Relaxed structures from a DFT study of the intrinsic stacking fault on (111) in a random zinc-blende CdTe0.667Se0.333 alloy

They can include metastable forms and reference structures, such as a clean host or a free molecule. Learned potentials proposed many of the starting structures, and made any amorphous part.

The alloy (Cd72Se24Te48), relaxed in r2SCAN:
144
Lattice="13.6036 -7.854 0 0 15.7081 0 0 -2.618 22.2265" pbc="T T T"
Cd 11.479 -6.613 0.425
Cd 8.94 -2.687 0.436
Cd 11.311 1.31 0.439
Cd 9.057 5.269 0.41
Cd 2.38 9.132 0.415
Cd 6.722 9.26 0.377
Cd 0.013 13.193 0.406
Cd 13.586 -2.667 0.476
Cd 4.663 -2.583 0.534
Cd 4.54 5.347 0.543
Cd 2.276 1.195 0.553
Cd 6.676 1.255 0.565
Se 4.564 -2.529 3.23
Se 2.338 1.311 3.246
Se 4.549 5.178 3.225
Te 9.009 5.214 3.228
Te 2.338 9.183 3.244
Te 6.744 9.214 3.21
Te 0.047 13.135 3.226
Te 11.421 -6.563 3.255
Te 8.977 -2.595 3.257
Se 6.675 1.291 3.251
Te 11.284 1.282 3.251
Te 0.077 5.139 3.292
Cd 2.385 -1.224 4.083
Cd 8.891 2.528 4.094
Cd 4.517 2.633 4.112
Cd 2.409 6.502 4.119
Cd 6.674 6.533 4.114
Cd 9.096 -5.264 4.189
Cd 11.363 -1.387 4.18
Cd 6.686 -1.217 4.197
Cd 13.596 2.613 4.16
Cd 11.31 6.503 4.233
Cd 4.538 10.688 4.212
Cd 0.157 2.484 4.298
Se 4.5 2.594 6.816
Se 6.743 -1.287 6.87
Te 2.305 -1.249 6.916
Te 8.982 2.573 6.919
Te 2.322 6.508 6.933
Te 6.76 6.58 6.943
Se 4.564 10.587 6.89
Te 9.081 -5.211 7.017
Te 11.334 -1.405 7.004
Se 0.056 2.565 6.983
Te 0.022 10.475 6.989
Te 11.344 6.556 7.052
Cd 6.723 -3.807 7.781
Cd 8.949 -0.108 7.8
Cd 4.638 0.087 7.764
Cd 2.301 3.796 7.771
Cd 6.625 3.884 7.788
Cd 4.52 8.067 7.798
Cd 2.385 11.786 7.846
Cd 0.022 7.814 7.918
Cd 11.492 -4.051 7.993
Cd 0.03 0.085 7.977
Cd 11.282 3.882 7.963
Cd 9.041 7.86 8.025
Te 6.852 -3.918 10.609
Te 4.52 -0.003 10.596
Te 9.097 -0.009 10.618
Te 2.182 3.87 10.595
Te 6.845 3.953 10.609
Se 11.302 3.996 10.632
Te 4.559 7.924 10.622
Se 13.491 -7.835 10.655
Se 11.385 -4.038 10.689
Te 13.59 -0.015 10.75
Se 9.171 7.872 10.701
Te 2.243 11.811 10.673
Cd 13.478 5.314 11.448
Cd 9.232 -2.682 11.525
Cd 2.129 1.197 11.509
Cd 11.317 1.489 11.539
Cd 4.495 5.231 11.479
Cd 9.16 5.329 11.535
Cd 6.959 9.108 11.527
Cd 11.337 -6.546 11.649
Cd 6.803 1.307 11.61
Cd 13.486 -2.703 11.672
Cd 4.568 -2.627 11.671
Cd 2.282 9.181 11.733
Se 4.508 -2.67 14.344
Te 2.209 1.264 14.328
Te 4.458 5.272 14.304
Te 0.008 13.078 14.289
Se 11.327 -6.496 14.352
Se 13.567 -2.653 14.355
Te 9.116 -2.649 14.365
Te 6.769 1.269 14.422
Te 11.378 1.333 14.372
Te 9.107 5.306 14.382
Se 2.28 9.172 14.401
Te 6.82 9.195 14.352
Cd 13.461 -7.837 15.242
Cd 2.157 3.943 15.222
Cd 0.108 7.773 15.154
Cd 2.33 11.737 15.223
Cd 11.43 -3.98 15.314
Cd 6.71 -3.849 15.268
Cd 4.469 -0.168 15.27
Cd 6.762 3.971 15.28
Cd 4.473 7.916 15.269
Cd 9.105 -0.008 15.37
Cd 11.368 3.953 15.43
Cd 9.159 7.976 15.37
Se 11.297 -3.917 17.998
Se 9.12 0.008 18.044
Te 13.566 -0.025 17.987
Te 13.498 -7.875 18.069
Te 6.822 -3.912 18.104
Te 4.565 -0.09 18.096
Te 2.243 3.907 18.058
Te 6.873 3.932 18.101
Se 11.336 3.967 18.098
Te 4.601 7.813 18.101
Se 9.096 7.913 18.05
Te 2.256 11.794 18.073
Cd 11.261 1.395 18.838
Cd 11.223 -6.427 18.911
Cd 13.475 -2.694 18.934
Cd 9.17 -2.532 18.884
Cd 6.92 1.228 18.944
Cd 9.194 5.366 18.882
Cd 2.247 1.249 18.992
Cd 2.272 9.126 18.981
Cd 4.54 5.173 19.13
Cd 13.517 5.18 19.077
Cd 6.919 9.131 19.051
Cd 4.532 -2.679 19.243
Te 11.282 -6.562 21.728
Te 8.993 -2.626 21.724
Te 11.352 1.345 21.67
Te 9.076 5.316 21.711
Se 6.76 9.173 21.741
Te 2.308 1.247 21.819
Te 6.758 1.276 21.778
Te 0.023 5.22 21.75
Se 4.57 5.233 21.805
Te 2.345 9.204 21.795
Se 0.072 13.099 21.763
Se 4.504 -2.665 21.914

The alloy (Cd72Se24Te48), relaxed in r2SCAN:
144
Lattice="13.6036 -7.854 0 0 15.7081 0 2.2673 1.309 22.228" pbc="T T T"
Cd 8.945 -2.686 0.427
Cd 11.319 1.318 0.44
Cd 9.063 5.269 0.431
Cd 13.617 5.347 0.405
Cd 2.381 9.118 0.417
Cd 11.482 9.108 0.433
Cd 6.716 9.261 0.395
Cd 13.575 -2.666 0.462
Cd 4.667 -2.576 0.524
Cd 2.276 1.19 0.539
Cd 4.538 5.351 0.545
Cd 6.673 1.254 0.558
Te 8.976 -2.598 3.249
Se 2.337 1.305 3.236
Se 6.673 1.291 3.246
Se 4.548 5.176 3.226
Te 9.007 5.212 3.244
Te 13.649 5.279 3.225
Te 2.337 9.173 3.246
Te 6.739 9.216 3.224
Se 4.564 13.178 3.223
Te 13.675 -2.719 3.28
Te 11.288 1.282 3.251
Te 11.42 9.147 3.262
Cd 8.89 2.522 4.095
Cd 4.511 2.629 4.108
Cd 2.403 6.492 4.117
Cd 6.67 6.534 4.12
Cd 2.385 14.479 4.079
Cd 11.36 -1.39 4.172
Cd 6.685 -1.217 4.189
Cd 13.6 2.612 4.163
Cd 11.312 6.503 4.238
Cd 9.095 10.446 4.195
Cd 4.528 10.69 4.217
Cd 13.766 -5.37 4.296
Se 4.492 2.594 6.812
Se 6.745 -1.279 6.863
Te 8.985 2.579 6.92
Te 2.323 6.501 6.931
Te 6.762 6.59 6.947
Se 4.554 10.591 6.896
Te 2.306 14.452 6.913
Se 13.667 -5.288 6.982
Te 11.333 -1.408 6.995
Te 13.635 2.621 6.993
Te 9.084 10.506 7.023
Te 11.347 6.555 7.055
Cd 8.953 -0.104 7.796
Cd 4.635 0.087 7.757
Cd 2.3 3.795 7.792
Cd 6.619 3.888 7.767
Cd 4.513 8.068 7.798
Cd 6.717 11.908 7.769
Cd 13.625 -0.045 7.904
Cd 2.384 11.789 7.88
Cd 11.503 -4.05 7.994
Cd 11.292 3.879 7.966
Cd 9.049 7.867 8.026
Cd 13.639 7.938 7.97
Te 4.502 -0.01 10.589
Te 9.103 -0.01 10.613
Te 2.171 3.873 10.619
Te 6.83 3.953 10.586
Se 11.318 3.99 10.635
Te 4.544 7.915 10.622
Se 13.495 7.871 10.648
Te 6.842 11.796 10.595
Se 11.403 -4.038 10.691
Te 13.587 -0.026 10.736
Se 9.183 7.874 10.702
Te 2.238 11.813 10.71
Cd 9.235 -2.695 11.492
Cd 2.12 1.195 11.522
Cd 11.331 1.482 11.541
Cd 4.491 5.226 11.499
Cd 9.155 5.313 11.491
Cd 13.475 5.33 11.485
Cd 6.953 9.107 11.483
Cd 6.793 1.303 11.564
Cd 13.482 -2.688 11.716
Cd 2.264 9.166 11.742
Cd 11.359 9.165 11.656
Cd 4.574 13.088 11.7
Te 9.132 -2.668 14.328
Te 2.202 1.264 14.344
Te 4.466 5.259 14.325
Te 9.091 5.278 14.332
Te 13.597 5.271 14.332
Te 6.811 9.194 14.304
Se 13.56 -2.621 14.405
Te 6.767 1.26 14.374
Te 11.392 1.314 14.376
Se 2.253 9.151 14.41
Se 11.373 9.22 14.362
Se 4.529 13.059 14.374
Cd 2.148 3.941 15.228
Cd 4.477 7.923 15.239
Cd 9.172 7.964 15.249
Cd 2.332 11.732 15.162
Cd 11.422 -3.973 15.345
Cd 4.479 -0.129 15.295
Cd 13.697 -0.066 15.283
Cd 9.09 -0.026 15.308
Cd 6.775 3.935 15.281
Cd 6.743 11.844 15.253
Cd 11.343 3.94 15.396
Cd 13.482 7.905 15.373
Se 11.364 -3.907 18.031
Se 13.563 0.006 17.977
Te 2.213 11.772 17.993
Te 4.498 -0.002 18.127
Te 9.115 -0.013 18.137
Te 2.179 3.91 18.061
Te 6.848 3.868 18.106
Se 11.38 3.94 18.061
Te 4.52 7.85 18.071
Te 9.158 7.867 18.076
Se 13.572 7.902 18.056
Te 6.861 11.749 18.09
Cd 13.515 5.345 18.84
Cd 13.488 -2.513 18.873
Cd 11.452 1.395 18.892
Cd 2.13 9.093 18.917
Cd 11.459 9.281 18.925
Cd 4.521 5.189 19.001
Cd 9.195 5.18 18.967
Cd 4.531 13.034 19.011
Cd 9.197 -2.684 19.056
Cd 2.144 1.257 19.068
Cd 6.827 9.11 19.121
Cd 6.808 1.254 19.208
Se 9.029 -2.615 21.744
Te 13.545 -2.636 21.7
Te 11.267 1.308 21.732
Te 13.62 5.281 21.67
Te 2.289 9.149 21.738
Te 11.342 9.244 21.741
Se 2.329 1.323 21.758
Te 4.573 5.177 21.826
Te 9.031 5.213 21.794
Se 6.844 9.16 21.799
Te 4.612 13.123 21.818
Se 6.773 1.265 21.891

The alloy (Cd72Se24Te48), relaxed in r2SCAN:
144
Lattice="13.6036 -7.854 0 0 15.7081 0 -2.2673 1.309 22.2259" pbc="T T T"
Cd 11.457 -6.605 0.437
Cd 8.959 -2.69 0.416
Cd 11.324 1.31 0.416
Cd 9.046 5.277 0.421
Cd 2.378 9.135 0.42
Cd 6.729 9.246 0.388
Cd 0.022 13.184 0.403
Cd 4.66 -2.569 0.537
Cd -0.035 5.185 0.471
Cd 2.283 1.192 0.557
Cd 6.667 1.257 0.565
Cd 4.542 5.35 0.553
Te 8.981 -2.598 3.241
Se 4.565 -2.531 3.232
Se 2.34 1.309 3.25
Te 11.291 1.281 3.234
Se 4.552 5.174 3.232
Te 9.005 5.213 3.235
Te 2.338 9.182 3.247
Te 6.747 9.208 3.219
Te 0.052 13.133 3.225
Te 11.416 -6.561 3.263
Se 6.677 1.289 3.25
Te 0.073 5.141 3.287
Cd 2.388 -1.226 4.087
Cd 8.898 2.522 4.089
Cd 4.519 2.627 4.117
Cd 2.41 6.498 4.114
Cd 6.672 6.53 4.127
Cd 11.358 -1.384 4.175
Cd 6.691 -1.221 4.191
Cd 11.312 6.5 4.23
Cd 9.093 10.45 4.197
Cd -0.009 10.468 4.163
Cd 4.539 10.684 4.214
Cd 0.159 2.488 4.295
Se 4.499 2.587 6.819
Se 6.74 -1.29 6.866
Te 2.311 -1.248 6.918
Te 8.986 2.576 6.917
Te 2.329 6.51 6.929
Se 4.562 10.581 6.894
Te 9.077 -5.201 7.023
Te 11.324 -1.4 6.997
Se 0.057 2.576 6.981
Te 6.756 6.577 6.952
Te 11.338 6.559 7.049
Te 0.021 10.486 6.99
Cd 6.714 -3.807 7.788
Cd 8.939 -0.104 7.8
Cd 4.643 0.083 7.778
Cd 2.305 3.8 7.773
Cd 6.623 3.877 7.784
Cd 4.522 8.065 7.82
Cd 0.022 7.815 7.885
Cd 2.389 11.787 7.851
Cd 11.492 -4.043 7.995
Cd 0.03 0.088 7.954
Cd 11.281 3.889 7.975
Cd 9.035 7.867 8.022
Te 6.842 -3.92 10.617
Te 4.53 -0.01 10.612
Te 9.076 -0.012 10.618
Te 2.198 3.87 10.597
Te 6.836 3.944 10.606
Se 11.303 3.999 10.645
Te 4.574 7.913 10.646
Se -0.106 15.723 10.629
Se 11.382 -4.033 10.691
Te -0.009 7.832 10.713
Se 9.156 7.876 10.697
Te 2.26 11.817 10.678
Cd -0.111 13.171 11.445
Cd 9.219 -2.684 11.527
Cd 2.128 1.191 11.49
Cd 11.318 1.468 11.498
Cd 4.504 5.223 11.524
Cd 9.14 5.33 11.518
Cd 6.798 1.316 11.644
Cd 6.962 9.122 11.57
Cd 11.341 9.149 11.608
Cd 4.578 -2.624 11.719
Cd -0.106 5.153 11.652
Cd 2.277 9.177 11.701
Se 11.34 -6.522 14.307
Te 2.202 1.262 14.31
Te 11.386 1.277 14.327
Se -0.018 5.203 14.333
Te 0.038 13.106 14.285
Te 9.101 -2.647 14.367
Te 4.465 5.263 14.352
Te 9.069 5.316 14.362
Se 2.261 9.166 14.367
Te 6.826 9.216 14.4
Se 4.522 13.05 14.395
Te 6.76 1.288 14.46
Cd 11.442 -4.002 15.221
Cd 2.145 3.922 15.236
Cd 0.118 7.761 15.178
Cd 2.338 11.712 15.217
Cd 4.445 -0.142 15.303
Cd 11.364 3.928 15.259
Cd 4.449 7.934 15.251
Cd -0.139 15.75 15.28
Cd 6.72 -3.832 15.359
Cd 9.103 -0.005 15.373
Cd 6.77 3.976 15.373
Cd 9.191 7.977 15.369
Te 11.282 -3.961 18.05
Se 6.794 -3.869 18.042
Se 9.016 0.021 18.047
Se 6.842 3.957 18.046
Te 0.013 7.815 18.023
Te 4.554 -0.024 18.131
Te 2.295 3.858 18.069
Te 11.274 3.923 18.067
Te 4.597 7.865 18.076
Se 9.09 7.925 18.053
Te 2.347 11.718 18.063
Te -0.055 15.727 18.112
Cd 8.966 -2.531 18.844
Cd 6.926 9.287 18.848
Cd 11.237 1.216 18.905
Cd 6.882 1.413 18.891
Cd 4.639 5.172 18.943
Cd 8.966 5.371 18.851
Cd 0 5.181 19.029
Cd 0.028 13.044 18.965
Cd 2.279 9.095 19.144
Cd 11.232 9.124 19.133
Cd 4.636 13.03 19.1
Cd 2.257 1.259 19.202
Te 9.019 -2.646 21.68
Te 6.721 1.308 21.73
Te 11.373 1.285 21.731
Te 9.075 5.286 21.679
Te 6.807 9.239 21.687
Se -2.207 1.323 21.802
Te 0.039 5.177 21.843
Te 4.487 5.207 21.776
Se 2.303 9.161 21.813
Te 0.09 13.129 21.785
Se 4.49 13.092 21.773
Se 2.235 1.267 21.887

The alloy (Cd72Se24Te48), relaxed in r2SCAN:
144
Lattice="13.6036 -7.854 0 0 15.7081 0 2.2673 1.309 22.2267" pbc="T T T"
Cd 8.933 -2.73 0.449
Cd 11.289 1.28 0.404
Cd 13.611 5.343 0.404
Cd 11.454 9.064 0.418
Cd 2.414 9.15 0.423
Cd 6.72 9.266 0.395
Cd 13.581 -2.663 0.486
Cd 4.684 -2.549 0.5
Cd 2.302 1.214 0.522
Cd 9.04 5.225 0.475
Cd 4.556 5.383 0.511
Cd 6.668 1.256 0.582
Se 2.348 1.315 3.22
Te 11.279 1.265 3.228
Se 4.554 5.187 3.199
Te 13.654 5.278 3.225
Te 2.352 9.188 3.247
Te 6.744 9.219 3.222
Se 4.572 13.189 3.204
Te 13.681 -2.715 3.299
Te 8.975 -2.614 3.266
Se 6.675 1.294 3.262
Te 9.003 5.196 3.279
Te 11.415 9.128 3.254
Cd 8.9 2.503 4.118
Cd 4.514 2.645 4.103
Cd 13.589 2.603 4.139
Cd 2.417 6.503 4.108
Cd 6.665 6.538 4.121
Cd 2.392 14.489 4.063
Cd 11.358 -1.394 4.182
Cd 6.688 -1.22 4.194
Cd 11.318 6.493 4.248
Cd 9.102 10.43 4.209
Cd 4.542 10.706 4.213
Cd 13.763 -5.38 4.277
Se 4.493 2.598 6.806
Se 6.743 -1.288 6.868
Te 8.987 2.561 6.942
Te 2.327 6.515 6.924
Te 6.756 6.584 6.948
Se 4.562 10.592 6.891
Te 2.308 14.466 6.899
Se 13.664 -5.289 6.966
Te 11.33 -1.411 7.005
Te 13.627 2.622 6.972
Te 9.081 10.492 7.034
Te 11.348 6.545 7.065
Cd 8.946 -0.122 7.82
Cd 4.639 0.09 7.757
Cd 2.296 3.805 7.766
Cd 6.621 3.883 7.77
Cd 4.518 8.074 7.81
Cd 2.382 11.795 7.839
Cd 6.72 11.903 7.782
Cd 13.624 -0.039 7.897
Cd 11.5 -4.058 7.989
Cd 11.292 3.87 7.98
Cd 9.045 7.85 8.03
Cd 13.638 7.943 7.968
Te 4.526 0.004 10.59
Te 9.088 -0.04 10.638
Te 2.17 3.9 10.59
Te 6.835 3.956 10.592
Se 11.322 3.978 10.649
Te 4.559 7.927 10.635
Se 13.501 7.888 10.645
Te 6.843 11.788 10.609
Se 11.397 -4.055 10.687
Te 13.589 -0.008 10.728
Se 9.176 7.848 10.706
Te 2.25 11.834 10.668
Cd 13.49 5.338 11.448
Cd 9.238 -2.726 11.526
Cd 2.141 1.224 11.477
Cd 11.31 1.46 11.542
Cd 4.493 5.231 11.488
Cd 9.16 5.295 11.519
Cd 6.972 9.105 11.515
Cd 6.806 1.322 11.596
Cd 13.466 -2.676 11.677
Cd 11.335 9.146 11.651
Cd 2.269 9.202 11.702
Cd 4.573 13.097 11.688
Te 2.209 1.314 14.292
Te 4.452 5.273 14.311
Te 13.607 5.281 14.286
Te 6.834 9.212 14.334
Te 9.119 -2.703 14.362
Se 13.55 -2.63 14.356
Te 6.796 1.28 14.405
Te 11.343 1.281 14.375
Te 9.107 5.244 14.36
Se 2.274 9.185 14.363
Se 11.331 9.178 14.354
Se 4.541 13.063 14.359
Cd 13.501 -5.188 15.196
Cd 13.687 2.607 15.195
Cd 2.113 6.614 15.154
Cd 4.464 10.507 15.192
Cd 2.372 14.366 15.217
Cd 6.751 -1.419 15.257
Cd 4.488 2.631 15.297
Cd 6.77 6.562 15.256
Cd 11.363 6.672 15.33
Cd 11.401 -1.377 15.358
Cd 9.077 2.61 15.439
Cd 9.172 10.386 15.417
Te 13.538 -5.25 18.029
Se 11.276 -1.339 18.044
Te 13.522 2.614 18.02
Te 2.199 6.562 17.987
Se 11.275 6.557 18.008
Te 4.596 10.485 18.03
Te 2.256 14.429 18.047
Te 6.907 -1.284 18.09
Te 4.587 2.612 18.13
Se 9.073 2.6 18.112
Te 6.874 6.568 18.08
Se 9.113 10.461 18.104
Cd 13.466 -2.566 18.928
Cd 11.218 1.205 18.896
Cd 9.177 5.147 18.92
Cd 13.47 5.311 18.873
Cd 11.242 9.067 18.927
Cd 9.173 -2.713 19.008
Cd 4.522 5.293 18.995
Cd 2.259 9.205 18.969
Cd 4.573 13.131 19.003
Cd 2.256 1.354 19.104
Cd 6.929 9.223 19.06
Cd 6.924 1.363 19.151
Te 13.554 -2.661 21.747
Se 9.024 -2.622 21.709
Te 11.218 1.253 21.739
Te 13.604 5.264 21.701
Te 11.306 9.183 21.746
Se 2.348 1.331 21.787
Se 6.792 1.288 21.845
Te 4.579 5.209 21.821
Te 9.023 5.194 21.762
Te 2.321 9.16 21.783
Se 6.857 9.193 21.753
Te 4.623 13.152 21.813

The alloy (Cd72Se24Te48), relaxed in r2SCAN:
144
Lattice="13.6036 -7.854 0 0 15.7081 0 -2.2673 1.309 22.2254" pbc="T T T"
Cd 8.992 -2.723 0.402
Cd 11.336 1.265 0.446
Cd 9.078 5.24 0.394
Cd 11.481 9.066 0.447
Cd 2.353 9.159 0.381
Cd 6.726 9.253 0.395
Cd 0.023 13.18 0.432
Cd 4.63 -2.546 0.535
Cd 2.265 1.208 0.527
Cd -0.023 5.178 0.493
Cd 6.658 1.263 0.562
Cd 4.514 5.381 0.564
Te 8.99 -2.615 3.234
Se 4.557 -2.521 3.228
Se 2.337 1.318 3.225
Se 6.673 1.29 3.249
Se 4.539 5.185 3.238
Te 9.013 5.197 3.22
Te 2.333 9.194 3.215
Te 6.745 9.208 3.225
Te 0.05 13.136 3.244
Te 11.42 -6.577 3.271
Te 11.292 1.266 3.257
Te 0.074 5.143 3.301
Cd 2.386 -1.21 4.084
Cd 8.896 2.514 4.097
Cd 4.513 2.632 4.108
Cd 2.403 6.522 4.115
Cd 6.682 6.522 4.111
Cd 11.353 -1.398 4.195
Cd 6.7 -1.227 4.174
Cd 11.302 6.488 4.247
Cd 9.097 10.438 4.201
Cd -0.006 10.464 4.163
Cd 4.532 10.69 4.202
Cd 0.16 2.483 4.291
Se 4.501 2.594 6.811
Se 6.75 -1.288 6.854
Te 2.313 -1.242 6.915
Te 8.99 2.567 6.926
Te 2.329 6.518 6.928
Te 6.764 6.579 6.94
Se 4.561 10.59 6.882
Te 9.083 -5.212 7.028
Te 11.33 -1.41 7.015
Se 0.062 2.566 6.976
Te 0.027 10.475 6.99
Te 11.342 6.547 7.064
Cd 6.721 -3.805 7.773
Cd 8.946 -0.113 7.815
Cd 4.651 0.088 7.76
Cd 2.302 3.804 7.762
Cd 6.628 3.882 7.777
Cd 4.528 8.073 7.801
Cd 2.387 11.792 7.845
Cd 0.023 7.811 7.907
Cd 11.5 -4.057 7.996
Cd 0.032 0.084 7.965
Cd 11.291 3.874 7.98
Cd 9.041 7.857 8.033
Te 6.841 -3.916 10.603
Te 4.526 0.007 10.594
Te 9.087 -0.029 10.635
Te 2.17 3.892 10.585
Te 6.835 3.96 10.599
Se 11.322 3.983 10.649
Te 4.559 7.932 10.626
Se -0.106 15.731 10.641
Se 11.395 -4.051 10.692
Te -0.014 7.836 10.736
Se 9.164 7.862 10.709
Te 2.241 11.83 10.672
Cd 9.234 -2.717 11.523
Cd 2.132 1.217 11.476
Cd 11.317 1.464 11.536
Cd 4.485 5.237 11.476
Cd 9.164 5.308 11.515
Cd 6.96 9.117 11.533
Cd -0.117 13.188 11.471
Cd 6.804 1.325 11.606
Cd 11.339 9.144 11.637
Cd 4.565 -2.614 11.675
Cd -0.129 5.166 11.686
Cd 2.269 9.197 11.703
Se 11.36 -6.538 14.338
Te 2.187 1.302 14.292
Te 4.432 5.284 14.297
Te 0.008 13.136 14.313
Se 4.521 13.054 14.344
Te 9.119 -2.699 14.358
Te 6.789 1.279 14.414
Te 11.374 1.289 14.367
Se -0.031 5.21 14.366
Te 9.13 5.266 14.356
Se 2.274 9.185 14.365
Te 6.814 9.223 14.354
Cd 6.724 -1.439 15.238
Cd 2.379 -1.342 15.247
Cd -0.103 2.663 15.245
Cd 6.766 6.549 15.222
Cd 2.11 6.631 15.189
Cd 0.106 10.466 15.234
Cd 4.436 10.519 15.23
Cd 11.421 -1.376 15.32
Cd 4.459 2.638 15.261
Cd 9.095 2.616 15.386
Cd 11.382 6.69 15.37
Cd 9.202 10.366 15.365
Se 9.174 -5.296 18.046
Se 11.312 -1.339 18.002
Te 6.852 6.532 18.041
Te 2.18 6.603 18.027
Te 2.274 -1.265 18.081
Te 6.848 -1.346 18.065
Te -0.075 2.608 18.087
Te 4.519 2.618 18.088
Se 9.109 2.598 18.055
Se 11.303 6.594 18.051
Te -0.04 10.483 18.062
Te 4.54 10.503 18.073
Cd 9.191 -2.737 18.841
Cd 11.247 1.198 18.859
Cd 6.906 1.361 18.933
Cd 9.188 5.152 18.855
Cd 6.935 9.229 18.893
Cd -0.111 13.182 18.911
Cd -0.132 5.293 18.984
Cd 4.492 5.286 18.985
Cd 4.533 -2.583 19.147
Cd 11.266 9.081 19.077
Cd 2.255 9.2 19.14
Cd 2.236 1.348 19.185
Te 9.064 -2.693 21.682
Te 11.37 1.262 21.699
Te 9.119 5.228 21.687
Te 6.807 9.222 21.725
Te 0.071 13.156 21.742
Se -2.199 1.298 21.761
Te 6.717 1.287 21.766
Te 0.035 5.195 21.806
Te 4.459 5.232 21.813
Se 2.296 9.188 21.811
Se 4.472 13.113 21.812
Se 2.225 1.289 21.872

The alloy (Cd72Se24Te48), relaxed in r2SCAN:
144
Lattice="13.6036 -7.854 0 0 15.7081 0 0 -2.618 22.2259" pbc="T T T"
Cd 6.74 9.264 0.338
Cd 8.957 -2.72 0.45
Cd 9.067 5.223 0.447
Cd 2.377 9.158 0.427
Cd 0.002 13.192 0.366
Cd 11.466 -6.657 0.461
Cd 13.573 -2.671 0.456
Cd 4.671 -2.555 0.541
Cd 2.269 1.216 0.54
Cd 11.301 1.266 0.459
Cd 4.536 5.378 0.536
Cd 6.688 1.261 0.552
Se 4.567 -2.523 3.232
Se 2.339 1.315 3.234
Se 6.68 1.292 3.242
Se 4.548 5.184 3.216
Te 6.749 9.214 3.182
Te 0.043 13.135 3.196
Te 11.416 -6.579 3.283
Te 8.982 -2.611 3.267
Te 11.281 1.265 3.266
Te 0.073 5.138 3.277
Te 9.011 5.197 3.258
Te 2.339 9.188 3.251
Cd 2.378 -1.223 4.067
Cd 8.891 2.512 4.118
Cd 4.519 2.636 4.1
Cd 13.591 2.62 4.148
Cd 2.405 6.5 4.109
Cd 6.673 6.54 4.104
Cd 9.089 -5.278 4.204
Cd 11.364 -1.402 4.196
Cd 6.693 -1.215 4.192
Cd 4.549 10.688 4.202
Cd 0.16 2.487 4.289
Cd 11.318 6.484 4.253
Se 4.499 2.599 6.805
Se 6.747 -1.284 6.868
Te 2.307 -1.243 6.902
Te 8.986 2.567 6.942
Te 2.326 6.512 6.924
Te 6.757 6.587 6.935
Se 4.566 10.591 6.881
Te 9.08 -5.213 7.03
Te 11.333 -1.409 7.016
Se 0.061 2.571 6.975
Te 0.021 10.485 6.979
Te 11.348 6.548 7.069
Cd 6.72 -3.804 7.781
Cd 8.948 -0.115 7.821
Cd 4.64 0.092 7.753
Cd 2.302 3.802 7.772
Cd 6.623 3.889 7.774
Cd 4.519 8.075 7.799
Cd 2.386 11.791 7.835
Cd 0.026 7.821 7.897
Cd 11.498 -4.057 7.997
Cd 0.036 0.091 7.967
Cd 11.287 3.876 7.988
Cd 9.04 7.854 8.027
Se 13.501 -7.822 10.643
Te 6.842 -3.924 10.608
Te 4.526 0.005 10.587
Te 9.093 -0.035 10.639
Te 2.175 3.884 10.596
Te 6.838 3.956 10.597
Te 4.55 7.934 10.624
Se 11.397 -4.055 10.694
Te 13.597 -0.006 10.728
Se 11.314 3.984 10.658
Se 9.165 7.854 10.703
Te 2.243 11.821 10.664
Cd 13.49 5.336 11.441
Cd 9.236 -2.723 11.525
Cd 2.14 1.208 11.498
Cd 11.319 1.463 11.539
Cd 4.492 5.24 11.469
Cd 9.155 5.308 11.533
Cd 6.96 9.102 11.523
Cd 11.332 -6.57 11.644
Cd 6.806 1.318 11.601
Cd 13.475 -2.676 11.666
Cd 4.563 -2.614 11.664
Cd 2.27 9.199 11.73
Se 11.335 -6.548 14.344
Se 4.52 -2.651 14.334
Se 13.571 -2.623 14.346
Te 2.203 1.288 14.314
Te 4.452 5.299 14.289
Te 6.814 9.204 14.344
Te 0.011 13.139 14.281
Te 9.111 -2.698 14.36
Te 6.794 1.274 14.41
Te 11.373 1.291 14.37
Te 9.107 5.275 14.376
Se 2.276 9.19 14.393
Cd 13.492 -5.18 15.173
Cd 6.716 -1.439 15.245
Cd 4.478 2.66 15.248
Cd 2.125 6.617 15.189
Cd 0.097 10.486 15.232
Cd 4.462 10.526 15.218
Cd 2.372 -1.371 15.264
Cd 11.411 -1.377 15.32
Cd 6.757 6.561 15.302
Cd 9.172 -5.338 15.374
Cd 9.094 2.619 15.386
Cd 11.391 6.662 15.361
Te 13.507 -5.233 18
Se 11.289 -1.34 18.002
Se 11.338 6.534 18.043
Te 2.219 6.569 18.028
Se 9.107 -5.279 18.055
Te 2.277 -1.334 18.102
Te 6.829 -1.346 18.074
Se 9.1 2.607 18.054
Te 4.563 2.664 18.075
Te 13.542 2.658 18.058
Te 6.854 6.558 18.128
Te 4.594 10.537 18.06
Cd 11.237 1.202 18.841
Cd 11.232 -6.649 18.912
Cd 9.168 -2.726 18.879
Cd 13.469 -2.56 18.936
Cd 6.913 1.349 18.943
Cd 9.201 5.151 18.884
Cd 2.24 1.348 18.979
Cd 2.277 9.223 18.979
Cd 6.912 9.243 19.046
Cd 4.515 5.285 19.118
Cd 13.507 5.318 19.065
Cd 4.553 -2.588 19.238
Te 11.286 -6.621 21.733
Te 8.988 -2.671 21.726
Te 11.346 1.292 21.677
Te 9.082 5.255 21.716
Se 6.756 9.195 21.737
Se 0.067 -2.595 21.756
Te 2.31 1.27 21.808
Te 6.749 1.293 21.78
Te 0.033 5.227 21.754
Se 4.562 5.266 21.796
Te 2.361 9.227 21.795
Se 4.505 -2.639 21.909
